Relaxed structures: amorphous Sn38In30Zr25W7 oxide

A learned potential made each cell by melting and quenching, and DFT then relaxed it at 0 K.

A cell of the glass, with its volume free (In10O65Sn13W2Zr9), relaxed in r2SCAN+rVV10:
99
Lattice="10.7251 0 0 0 10.7251 0 0 0 10.7251" pbc="T T T"
O 1.193 1.613 0.047
O 9.414 1.979 0.119
O 6.019 8.513 0.097
O 6.644 5.653 0.228
Zr 3.246 2.084 0.327
O 3.09 0.026 0.581
Zr 0.275 3.422 0.597
Sn 7.487 1.099 0.743
Sn 4.208 9.123 0.737
O 2.229 3.91 0.828
O 8.685 7.611 0.823
O 0.452 9.688 0.836
O 9.525 4.945 0.88
Sn 6.111 3.931 1.024
O 5.542 1.987 1.522
Sn 6.774 7.181 1.458
Sn 10.562 7.879 1.618
Sn 3.115 5.776 1.712
O 4.416 7.472 1.962
O 7.813 3.478 2.117
In 1.64 0.064 2.186
O 1.725 7.34 2.238
O 4.909 10.199 2.305
O 2.992 1.831 2.418
O 4.867 4.745 2.41
O 7.809 0.591 2.59
O 0.042 3.745 2.628
W 9.053 4.679 2.777
O 7.62 5.905 2.946
O 6.76 8.322 3.046
O 0.179 1.139 3.187
O 10.088 6.39 3.177
O 9.851 9.002 3.177
Sn 4.881 1.262 3.4
O 2.461 5.026 3.465
In 1.766 3.016 3.691
In 4.805 8.699 3.798
Sn 9.279 0.126 3.86
O 2.553 10.223 3.911
In 8.401 7.676 4.142
O 6.265 2.651 4.3
In 1.34 6.641 4.274
O 9.042 4.18 4.519
In 4.948 4.393 4.554
O 3.782 2.567 4.685
O 5.215 10.563 4.804
O 3.122 7.904 4.875
O 8.092 9.661 5.098
O 8.998 1.608 5.329
Sn 7.703 3.105 5.595
O 0.479 8.023 5.622
Zr 1.801 9.567 5.588
O 1.359 2.734 5.677
O 5.787 8.023 5.715
O 10.601 10.438 5.672
O 6.734 4.852 5.877
O 0.984 5.297 5.872
O 3.887 5.517 5.854
O 8.555 7.074 6.122
Sn 6.401 9.98 6.308
Zr 0.024 1.547 6.489
In 3.248 2.303 6.711
Zr 4.089 7.269 6.651
O 2.098 0.531 6.93
In 9.55 8.794 6.884
O 10.013 3.636 7.085
O 5.259 0.797 7.204
Sn 7.22 6.202 7.334
O 2.679 8.717 7.31
O 7.482 2.499 7.535
W 0.674 4.826 7.522
O 4.738 3.503 7.604
O 7.954 10.098 7.641
O 5.43 9.078 8.024
O 2.157 3.83 8.079
O 5.346 6.247 8.09
O 2.47 6.3 8.066
O 10.664 6.427 8.099
O 10.148 1.389 8.398
In 3.668 10.271 8.365
O 8.159 4.964 8.611
O 0.134 9.307 8.628
Zr 5.71 2.128 8.703
O 7.988 7.62 8.708
Zr 8.903 3.062 8.949
Zr 3.913 5.007 8.871
Sn 1.478 7.793 9.009
O 3.659 1.467 9.109
Sn 7.063 9.348 9.314
O 10.634 4.155 9.447
O 3.105 8.71 9.813
In 9.19 6.278 9.94
O 6.141 0.384 10.001
Zr 10.467 0.161 10.057
O 7.154 2.794 10.199
O 4.675 3.501 10.246
O 3.519 6.005 10.541
O 8.55 10.296 10.456
O 0.419 7.039 10.551

A cell of the glass, with its volume free (In10O66Sn13W3Zr8), relaxed in r2SCAN+rVV10:
100
Lattice="10.7757 0 0 0 10.7757 0 0 0 10.7757" pbc="T T T"
O 3.776 0.213 0.174
O 10.083 2.139 0.284
Zr 6.123 3.558 0.274
O 4.124 4.716 0.281
O 0.996 4.173 0.428
In 2.717 9.265 0.577
O 2.526 7.156 0.805
O 6.038 10.034 0.948
Sn 2.793 3.389 1.057
O 5.219 7.298 1.065
O 4.652 2.537 1.188
Zr 8.455 1.096 1.283
O 7.978 3.243 1.337
Sn 9.878 3.902 1.28
O 8.055 7.243 1.551
W 6.508 8.346 1.613
Sn 10 8.369 1.733
O 0.837 9.623 1.792
Sn 4.785 0.727 1.926
O 0.233 6.532 1.975
O 8.499 9.788 2.124
O 2.088 1.999 2.359
O 3.612 9.986 2.522
O 6.035 4.501 2.623
O 6.674 1.099 2.734
O 2.745 4.628 2.721
Sn 2.231 6.529 2.683
O 9.733 1.331 3.069
O 10.498 4.143 3.132
In 1.085 0.353 3.271
O 6.055 8.687 3.295
O 8.297 5.656 3.577
O 9.848 8.124 3.722
O 4.34 1.86 3.772
O 3.613 7.344 3.864
In 2.79 3.155 4.224
W 6.722 4.924 4.178
Sn 10.123 6.047 4.178
In 8.707 9.937 4.206
Sn 4.063 9.221 4.314
O 1.21 6.723 4.422
Sn 9.931 2.758 4.526
Sn 6.153 1.763 4.631
O 7.879 3.177 4.639
O 5.763 6.321 4.723
O 2.181 9.798 4.823
O 1.139 1.943 4.862
O 5.268 10.615 5.022
O 10.58 10.329 5.067
O 5.611 3.787 5.309
O 7.682 0.515 5.396
Sn 0.714 8.464 5.536
O 10.426 4.517 5.591
O 7.655 8.715 5.598
O 2.955 4.637 5.712
In 4.022 6.482 5.916
O 9.942 7.15 6.008
O 7.741 5.747 6.197
O 4.429 8.633 6.329
O 9.848 2.021 6.44
Zr 1.033 0.864 6.735
Zr 6.163 9.909 6.7
O 6.003 1.682 6.755
O 2.146 7.392 6.782
W 8.142 7.463 6.936
Sn 8.037 1.6 7.111
In 9.244 4.617 7.3
O 0.803 9.555 7.286
In 5.755 3.846 7.449
In 1.794 4.836 7.367
O 2.875 0.256 7.612
O 1.647 2.648 7.554
O 6.599 8.023 7.697
O 4.726 5.64 7.812
O 7.802 3.347 8.027
O 9.237 8.559 7.957
Zr 2.831 8.984 7.97
O 7.859 10.659 8.023
O 8.57 6.246 8.436
O 10.77 0.883 8.601
O 0.089 4.494 8.58
O 5.335 10.411 8.577
In 3.987 1.253 9.134
O 2.357 5.834 9.146
O 5.201 2.95 9.226
Zr 10.342 9.682 9.157
Zr 0.617 2.66 9.437
O 3.884 8.205 9.477
O 1.492 9.274 9.648
Zr 4.343 6.264 9.819
Sn 6.928 10.353 9.825
O 2.438 2.368 10.092
O 6.469 5.443 10.205
Sn 8.121 6.64 10.3
O 7.127 8.391 10.308
In 0.763 6.206 10.459
O 10.067 7.9 10.502
O 8.94 10.516 10.489
O 6.915 1.459 10.666
O 9.511 5.318 10.769

A cell of the glass, with its volume free (In10O65Sn13W2Zr9), relaxed in r2SCAN+rVV10:
99
Lattice="10.8907 0 0 0 10.8907 0 0 0 10.8907" pbc="T T T"
O 4.415 1.918 0.1
O 10.818 9.131 0.077
O 3.868 5.664 0.489
O 5.902 4.217 0.745
O 2.171 7.983 0.684
O 10.724 1.238 0.91
Sn 0.297 7.187 0.933
In 0.236 3.3 1.123
In 8.108 7.945 1.144
O 3.057 10.508 1.11
O 0.972 5.357 1.231
Zr 9.158 0.223 1.29
O 2.22 3.022 1.287
In 7.554 3.314 1.438
Sn 5.609 6.176 1.393
Sn 3.479 1.471 1.893
O 5.155 8.046 1.993
Sn 3.328 8.768 2.143
O 7.435 6.24 2.234
O 9.458 3.61 2.288
Zr 2.76 4.86 2.291
O 9.933 7.735 2.388
O 7.894 1.414 2.451
O 7.945 9.552 2.571
O 4.106 3.192 2.734
O 5.032 0.546 3.148
O 2.673 6.987 3.101
O 4.708 5.522 3.249
O 9.932 0.026 3.305
O 2.342 0.79 3.496
O 6.925 3.639 3.526
O 1.67 4.449 3.843
Zr 6.959 0.252 3.913
Sn 9.381 8.899 3.95
O 3.418 9.256 4.044
Zr 9.181 2.767 4.148
In 7.516 5.557 4.142
Sn 4.962 3.695 4.428
O 0.455 9.086 4.432
Sn 0.636 0.402 4.457
Zr 3.907 7.136 4.704
O 0.213 2.371 4.76
O 8.692 7.191 4.955
Zr 3.899 0.206 5.058
O 9.101 4.5 5.132
O 8.067 1.521 5.161
O 7.846 9.594 5.191
O 3.564 2.369 5.336
O 5.972 6.444 5.287
O 5.8 0.695 5.543
Sn 1.902 3.595 5.575
O 3.676 5.035 5.646
O 5.113 8.686 5.661
O 6.142 3.718 6.047
O 2.031 10.889 6.008
Sn 7.034 8.007 6.16
O 2.639 7.942 6.317
O 10.551 10.853 6.286
Sn 0.968 9.027 6.368
Zr 9.747 5.889 6.496
O 0.808 5.082 6.599
O 10.487 7.712 6.918
In 6.718 1.905 6.969
In 5.306 5.25 7.15
O 7.697 6.311 7.253
O 4.133 10.719 7.291
O 1.353 2.75 7.368
Sn 4.167 8.753 7.547
Sn 0.873 0.817 7.749
O 6.233 8.758 7.905
O 8.292 2.986 7.983
O 4.339 6.813 8.058
O 7.635 0.27 8.175
O 0.857 9.624 8.323
O 9.823 5.398 8.416
O 5.262 2.379 8.508
Zr 1.046 4.637 8.617
O 8.403 8.296 8.77
O 10.133 1.197 8.886
O 6.105 4.906 9.039
O 3.037 4.467 9.147
In 10.429 8.082 9.068
In 4.218 0.715 9.205
W 7.243 9.781 9.188
O 2.125 0.848 9.347
Zr 7.911 5.932 9.365
O 1.119 6.583 9.418
O 3.352 8.907 9.384
W 9.135 2.598 9.493
In 3.174 6.836 9.818
O 10.848 3.438 9.869
O 5.693 10.244 9.947
Sn 4.752 3.708 10.027
O 8.44 4.177 10.418
In 1.756 9.961 10.399
O 8.18 1.664 10.748
O 9.481 6.841 10.723
O 6.72 7.023 10.699
O 8.19 9.827 10.823

A cell of the glass, with its volume free (In10O66Sn13W3Zr8), relaxed in r2SCAN+rVV10:
100
Lattice="11.041 0 0 0 11.041 0 0 0 11.041" pbc="T T T"
O 0.197 6.674 0.101
O 8.266 6.604 0.247
In 2.022 9.414 0.172
O 8.228 0.657 0.322
O 9.568 3.112 0.436
Sn 4.631 1.161 0.748
In 9.846 10.282 0.805
O 0.262 0.899 0.892
O 0.91 3.422 0.927
O 4.51 5.374 1.074
Sn 2.785 4.244 1.271
O 6.298 2.253 1.43
O 3.288 2.367 1.374
O 3.215 10.675 1.353
O 6.584 8.423 1.519
O 0.703 9.342 1.881
O 5.68 10.89 1.883
O 10.009 5.116 2.192
In 0.488 7.26 2.207
Sn 7.496 0.736 2.331
O 1.709 5.594 2.323
Sn 10.592 3.193 2.444
O 3.576 7.91 2.549
O 8.598 10.062 2.487
In 1.449 0.169 2.726
Sn 4.398 9.665 2.833
Sn 4.58 6.26 2.891
O 9.055 2.028 2.983
O 9.554 7.557 3.013
O 6.525 6.431 3.209
O 0.997 2.066 3.324
O 3.616 4.501 3.287
Zr 7.705 8.34 3.559
O 3.004 10.473 3.981
O 8.225 4.359 4.142
O 5.843 9.248 4.122
Zr 9.726 5.856 4.215
O 7.083 1 4.307
O 0.014 4.049 4.397
Sn 1.931 4.824 4.363
O 0.724 6.664 4.413
O 0.457 10.865 4.674
O 5.678 3.548 4.794
Sn 8.233 2.485 4.882
O 4.727 6.191 4.966
Zr 6.7 5.446 5.131
O 8.117 6.872 5.06
O 2.784 2.896 5.15
O 8.136 9.553 5.201
O 4.76 0.92 5.307
In 0.773 1.891 5.481
Sn 9.81 10.392 5.734
O 9.673 1.429 5.789
W 4.54 2.564 5.815
In 2.295 9.959 5.841
O 2.747 7.934 6.071
Zr 5.938 10.127 6.167
O 2.262 5.291 6.294
O 10.189 5.89 6.315
O 0.173 8.977 6.386
O 8.221 3.791 6.579
Zr 0.903 7.027 6.579
Sn 4.333 6.894 6.783
O 5.684 8.293 6.839
O 0.539 3.194 7.129
O 6.004 5.446 7.119
O 4.014 10.436 7.143
O 1.486 0.397 7.178
O 5.747 2.597 7.202
O 6.901 10.981 7.537
O 3.367 2.579 7.557
Zr 9.983 4.421 7.657
O 9.598 10.393 7.746
Sn 6.905 3.927 8.189
Zr 2.028 3.985 8.247
O 0.694 5.693 8.27
O 3.501 6.037 8.402
O 1.265 8.1 8.421
Sn 3.327 0.718 8.479
Zr 0.412 9.974 8.468
In 8.208 0.273 9.04
O 7.927 2.35 9.004
O 8.664 4.979 9.056
O 10.403 1.056 9.494
O 11.032 3.801 9.523
O 2.162 10.561 9.525
O 1.935 2.172 9.657
Sn 1.662 6.677 9.791
O 4.786 0.944 9.855
O 5.875 7.471 9.899
O 6.047 4.175 9.972
In 4.681 5.767 10.121
O 8.14 9.328 10.226
O 2.567 4.797 10.279
O 10.967 9.466 10.349
W 0.315 2.186 10.502
O 3 7.656 10.815
In 7.551 2.79 10.963
In 9.812 5.186 11.008
W 7.216 7.976 10.955

A cell of the glass, with its volume free (In10O65Sn13W2Zr9), relaxed in r2SCAN+rVV10:
99
Lattice="10.8138 0 0 0 10.8138 0 0 0 10.8138" pbc="T T T"
O 2.473 7.773 0.121
Sn 0.186 1.586 0.216
O 2.284 5.009 0.478
O 5.633 5.78 0.468
O 3.11 10.215 0.469
O 7.392 3.165 0.672
O 8.339 5.982 0.935
O 10.804 7.392 1.016
In 9.682 9.15 0.956
Zr 4.054 8.506 1.182
In 3.599 1.215 1.336
O 1.713 2.203 1.303
Zr 7.659 1.308 1.374
O 10.56 4.296 1.519
O 6.59 7.898 1.738
O 0.771 10.355 1.66
O 5.635 1.222 1.76
O 9.691 1.677 1.773
O 3.868 3.6 2.048
O 8.251 10.204 2.01
Sn 1.735 4.079 2.167
Sn 9.994 6.057 2.236
Sn 5.935 6.158 2.444
O 3.995 6.763 2.458
O 4.796 9.591 2.707
O 6.849 4.503 3.047
In 5.594 2.851 3.077
In 6.831 9.45 3.249
O 1.091 5.877 3.286
O 10.222 8.862 3.302
O 7.57 1.974 3.419
W 0.807 10 3.391
O 2.992 0.825 3.454
O 2.352 8.981 3.542
O 8.959 6.596 3.828
Zr 9.498 2.109 3.981
O 0.296 0.772 4.054
O 1.53 3.383 4.073
In 2.86 6.977 4.18
O 9.541 4.083 4.416
O 6.273 6.549 4.387
Sn 4.039 10.171 4.499
O 5.914 0.105 4.688
Sn 7.811 5.153 4.774
O 4.781 2.576 4.914
Sn 2.814 2.251 5.128
O 4.303 8.238 5.129
O 7.569 8.795 5.076
In 0.507 4.923 5.347
In 9.532 8.243 5.322
O 0.526 9.429 5.486
O 8.708 1.404 5.604
O 2.491 5.636 5.664
Zr 6.692 1.533 5.936
O 2.971 0.347 5.959
O 7.029 3.714 6.005
Zr 6.13 7.732 6.114
O 10.624 6.723 6.202
O 0.888 1.999 6.266
O 7.856 6.203 6.575
Sn 1.007 0.038 6.714
O 5.167 5.918 6.665
O 5.376 9.542 6.893
O 2.963 3.237 6.968
O 10.304 4.383 7.2
Sn 3.433 5.164 7.377
O 5.315 1.998 7.494
O 9.1 8.634 7.49
O 7.378 0.486 7.715
Sn 6.593 4.812 7.707
O 10.213 0.641 7.829
Sn 10.805 2.685 8.033
Zr 9.772 6.632 8.023
O 2.108 10.747 8.35
O 6.287 7.794 8.372
O 3.351 8.381 8.429
In 3.338 1.712 8.452
O 2.018 5.588 8.598
W 4.916 9.134 8.597
Zr 8.802 10.245 8.678
O 4.83 4.672 8.802
O 7.389 3.354 8.869
O 7.823 5.823 9.121
O 0.373 7.864 9.059
O 4.858 0.037 9.191
Sn 6.31 1.641 9.194
O 1.442 2.282 9.379
O 10.295 5.456 9.693
O 9.758 2.645 9.828
In 1.66 9.409 9.839
O 4.464 2.293 10.228
Sn 1.202 6.364 10.245
O 8.421 8.652 10.155
O 7.6 0.538 10.264
O 10.477 10.53 10.269
Zr 8.625 4.319 10.45
O 5.339 8.573 10.445
Zr 7.013 7.266 10.462
In 4.229 4.334 10.794

A cell of the glass, with its volume free (In12O66Sn13W2Zr8), relaxed in r2SCAN+rVV10:
101
Lattice="10.9377 0 0 0 10.9377 0 0 0 10.9377" pbc="T T T"
O 5.584 2.995 0.076
O 3.395 4.691 0.191
Sn 9.963 4.676 0.193
In 10.915 9.423 0.161
O 2.427 1.695 0.347
O 5.982 6.447 0.445
O 4.534 10.206 0.366
O 3.443 7.353 0.606
O 10.792 0.47 0.744
Sn 6.477 10.791 0.79
O 0.855 4.374 0.884
O 0.767 7.467 0.894
O 6.507 8.801 0.851
Sn 7.852 7.319 1.154
O 1.887 9.635 1.226
O 7.612 2.568 1.258
O 9.307 8.759 1.433
Zr 4.454 5.616 1.61
O 9.336 5.945 1.583
O 5.202 1.087 1.848
O 8.057 0.079 1.941
In 9.44 1.694 1.893
In 2.137 3.095 1.969
Zr 3.422 10.819 2.012
W 5.979 2.875 2.12
O 4.165 3.523 2.31
W 1.879 8.031 2.319
O 2.32 6.14 2.401
O 6.291 4.691 2.546
O 3.547 8.767 2.782
O 9.816 3.556 2.987
O 2.286 1.259 3.083
O 7.577 6.862 3.164
Zr 9.252 9.807 3.207
O 0.453 8.803 3.266
Zr 9.242 5.404 3.558
O 10.016 0.649 3.674
O 6.612 2.205 3.671
O 4.316 5.901 3.761
O 1.655 3.712 3.911
O 4.153 10.736 4.024
O 0.066 6.023 4.322
O 7.525 10.144 4.29
Sn 2.313 5.507 4.377
Sn 6.171 5.904 4.523
O 2.159 7.585 4.482
In 10.87 2.762 4.745
O 9.33 8.372 4.826
Sn 2.971 1.108 5.044
In 3.993 8.864 5.004
O 7.901 5.041 5.055
Zr 7.517 1.042 5.257
Sn 0.239 7.838 5.266
O 5.82 7.764 5.288
O 8.947 2.398 5.404
O 3.981 2.665 5.556
O 1.129 1.43 5.81
In 7.511 8.793 5.878
O 5.37 5.151 6.301
O 2.441 5.255 6.32
O 6.728 2.452 6.434
O 3.314 10.564 6.445
O 10.484 4.005 6.516
O 0.851 9.372 6.48
O 8.851 0.078 6.708
O 6.264 10.576 6.716
O 3.407 7.889 6.788
In 10.861 0.263 6.993
Zr 8.424 3.752 6.954
Sn 5.051 3.178 7.129
O 0.22 6.925 7.109
Sn 3.965 6.085 7.487
O 8.431 8.562 7.729
In 0.984 4.719 7.786
O 8.456 5.705 7.804
Sn 1.797 8.382 8.029
Sn 4.548 10.561 7.996
O 3.854 4.233 8.329
O 8.806 2.481 8.433
In 7.721 10.435 8.399
O 4.564 1.581 8.481
O 6.565 3.869 8.497
Sn 9.648 7.151 8.545
O 2.308 6.485 8.755
O 5.198 6.915 8.845
O 0.363 0.21 8.977
O 1.504 3.134 9.127
O 3.239 9.336 9.086
O 5.896 9.619 9.142
In 6.894 5.832 9.293
O 0.135 8.469 9.268
O 10.787 5.618 9.544
Zr 7.537 2.74 9.998
In 3.676 2.916 9.987
O 7.47 0.62 10.144
O 8.328 7.291 10.112
Sn 0.603 1.705 10.215
Zr 4.895 8.278 10.462
O 8.076 4.615 10.552
In 1.816 5.993 10.735
O 9.837 2.684 10.875
